Relaxed structures: AlP

In AlP, one P atom in 24 was replaced by Si, S or Ge. All runs used one cell of 48 atoms, in which the atoms and the lattice relaxed.

AlP (P63/mmc), relaxed in r2SCAN+D3(BJ):
{"group": "P6_3/mmc", "cell": {"a": 3.577, "c": 5.679}, "sites": [["Al", "2a", 0, 0, 0], ["P", "2c", "1/3", "2/3", 0.25]]}

Si substituting for P in AlP (P63/mmc), 1 in 24, relaxed in r2SCAN:
{"group": "R32", "cell": {"a": 12.518, "c": 17.064}, "sites": [["Al", "18f", 0.0001, 0.8275, 0.0813], ["Al", "18f", 0.0006, 0.3347, 0.0834], ["Al", "18f", 0.0006, 0.8356, 0.4161], ["Al", "18f", 0.0007, 0.8356, 0.2486], ["P", "6c", 0, 0, 0.3319], ["P", "9d", 0, 0.5002, 0], ["P", "9e", 0, 0.1659, 0.5], ["P", "9e", 0, 0.6681, 0.5], ["P", "18f", 0.0003, 0.1664, 0.1639], ["P", "18f", 0.0051, 0.5021, 0.3342], ["Si", "3a", 0, 0, 0]]}

Si substituting for P in AlP (P63/mmc), 1 in 24, relaxed in PBEsol:
{"group": "R32", "cell": {"a": 12.445, "c": 17.146}, "sites": [["Al", "18f", 0.0001, 0.828, 0.5821], ["Al", "18f", 0.0003, 0.3345, 0.5833], ["Al", "18f", 0.0007, 0.8354, 0.9163], ["Al", "18f", 0.0008, 0.8352, 0.7489], ["P", "6c", 0, 0, 0.1678], ["P", "9d", 0, 0.1663, 0], ["P", "9d", 0, 0.6683, 0], ["P", "9e", 0, 0.5005, 0.5], ["P", "18f", 0.0001, 0.1667, 0.3353], ["P", "18f", 0.0042, 0.5017, 0.834], ["Si", "3b", 0, 0, 0.5]]}

Si substituting for P in AlP (P63/mmc), 1 in 24, relaxed in r2SCAN+D3(BJ):
{"group": "R32", "cell": {"a": 12.449, "c": 16.971}, "sites": [["Al", "18f", 0.0002, 0.8277, 0.5815], ["Al", "18f", 0.0006, 0.3347, 0.5834], ["Al", "18f", 0.0006, 0.8355, 0.9161], ["Al", "18f", 0.0007, 0.8355, 0.7487], ["P", "6c", 0, 0, 0.168], ["P", "9d", 0, 0.1659, 0], ["P", "9d", 0, 0.6682, 0], ["P", "9e", 0, 0.5003, 0.5], ["P", "18f", 0.0003, 0.1664, 0.664], ["P", "18f", 0.005, 0.502, 0.8342], ["Si", "3b", 0, 0, 0.5]]}

S substituting for P in AlP (P63/mmc), 1 in 24, relaxed in r2SCAN:
{"group": "R32", "cell": {"a": 12.431, "c": 17.225}, "sites": [["Al", "18f", 0, 0.83, 0.9144], ["Al", "18f", 0.0001, 0.3332, 0.417], ["Al", "18f", 0.0001, 0.8336, 0.2509], ["Al", "18f", 0.0002, 0.8336, 0.4168], ["P", "6c", 0, 0, 0.3335], ["P", "9d", 0, 0.4993, 0], ["P", "9e", 0, 0.1667, 0.5], ["P", "9e", 0, 0.6675, 0.5], ["P", "18f", 0, 0.1655, 0.8344], ["P", "18f", 0.0015, 0.5006, 0.6664], ["S", "3a", 0, 0, 0]]}

S substituting for P in AlP (P63/mmc), 1 in 24, relaxed in PBEsol:
{"group": "R32", "cell": {"a": 12.382, "c": 17.237}, "sites": [["Al", "18f", 0, 0.8305, 0.4147], ["Al", "18f", 0, 0.8335, 0.9168], ["Al", "18f", 0.0001, 0.8334, 0.2493], ["Al", "18f", 0.0001, 0.3336, 0.5837], ["P", "6c", 0, 0, 0.1666], ["P", "9d", 0, 0.1666, 0], ["P", "9d", 0, 0.6674, 0], ["P", "9e", 0, 0.4994, 0.5], ["P", "18f", 0, 0.1655, 0.6656], ["P", "18f", 0.0015, 0.5004, 0.1664], ["S", "3b", 0, 0, 0.5]]}

S substituting for P in AlP (P63/mmc), 1 in 24, relaxed in r2SCAN+D3(BJ):
{"group": "R32", "cell": {"a": 12.36, "c": 17.137}, "sites": [["Al", "18f", 0, 0.8301, 0.0855], ["Al", "18f", 0, 0.8335, 0.2509], ["Al", "18f", 0.0001, 0.8336, 0.4168], ["Al", "18f", 0.0001, 0.3336, 0.0836], ["P", "6c", 0, 0, 0.3335], ["P", "9d", 0, 0.4994, 0], ["P", "9e", 0, 0.1667, 0.5], ["P", "9e", 0, 0.6675, 0.5], ["P", "18f", 0, 0.1655, 0.8344], ["P", "18f", 0.0015, 0.5005, 0.6664], ["S", "3a", 0, 0, 0]]}

Ge substituting for P in AlP (P63/mmc), 1 in 24, relaxed in r2SCAN:
{"group": "R32", "cell": {"a": 12.524, "c": 17.082}, "sites": [["Al", "18f", 0.0001, 0.8256, 0.0819], ["Al", "18f", 0.0005, 0.3347, 0.0834], ["Al", "18f", 0.0008, 0.836, 0.4161], ["Al", "18f", 0.0009, 0.8359, 0.2488], ["Ge", "3a", 0, 0, 0], ["P", "6c", 0, 0, 0.3319], ["P", "9d", 0, 0.5002, 0], ["P", "9e", 0, 0.1659, 0.5], ["P", "9e", 0, 0.6687, 0.5], ["P", "18f", 0.0002, 0.1663, 0.1638], ["P", "18f", 0.0054, 0.5024, 0.3342]]}

Ge substituting for P in AlP (P63/mmc), 1 in 24, relaxed in PBEsol:
{"group": "R32", "cell": {"a": 12.451, "c": 17.169}, "sites": [["Al", "18f", 0.0001, 0.8262, 0.0828], ["Al", "18f", 0.0002, 0.3344, 0.0833], ["Al", "18f", 0.0009, 0.8359, 0.4162], ["Al", "18f", 0.001, 0.8355, 0.2491], ["Ge", "3a", 0, 0, 0], ["P", "6c", 0, 0, 0.3322], ["P", "9d", 0, 0.5004, 0], ["P", "9e", 0, 0.1663, 0.5], ["P", "9e", 0, 0.669, 0.5], ["P", "18f", 0.0002, 0.1668, 0.8353], ["P", "18f", 0.0044, 0.5019, 0.3339]]}

Ge substituting for P in AlP (P63/mmc), 1 in 24, relaxed in r2SCAN+D3(BJ):
{"group": "R32", "cell": {"a": 12.456, "c": 16.988}, "sites": [["Al", "18f", 0.0002, 0.8259, 0.082], ["Al", "18f", 0.0005, 0.3347, 0.0834], ["Al", "18f", 0.0008, 0.836, 0.4161], ["Al", "18f", 0.0009, 0.8358, 0.2489], ["Ge", "3a", 0, 0, 0], ["P", "6c", 0, 0, 0.332], ["P", "9d", 0, 0.5002, 0], ["P", "9e", 0, 0.166, 0.5], ["P", "9e", 0, 0.6688, 0.5], ["P", "18f", 0.0002, 0.1664, 0.1639], ["P", "18f", 0.0052, 0.5023, 0.3342]]}
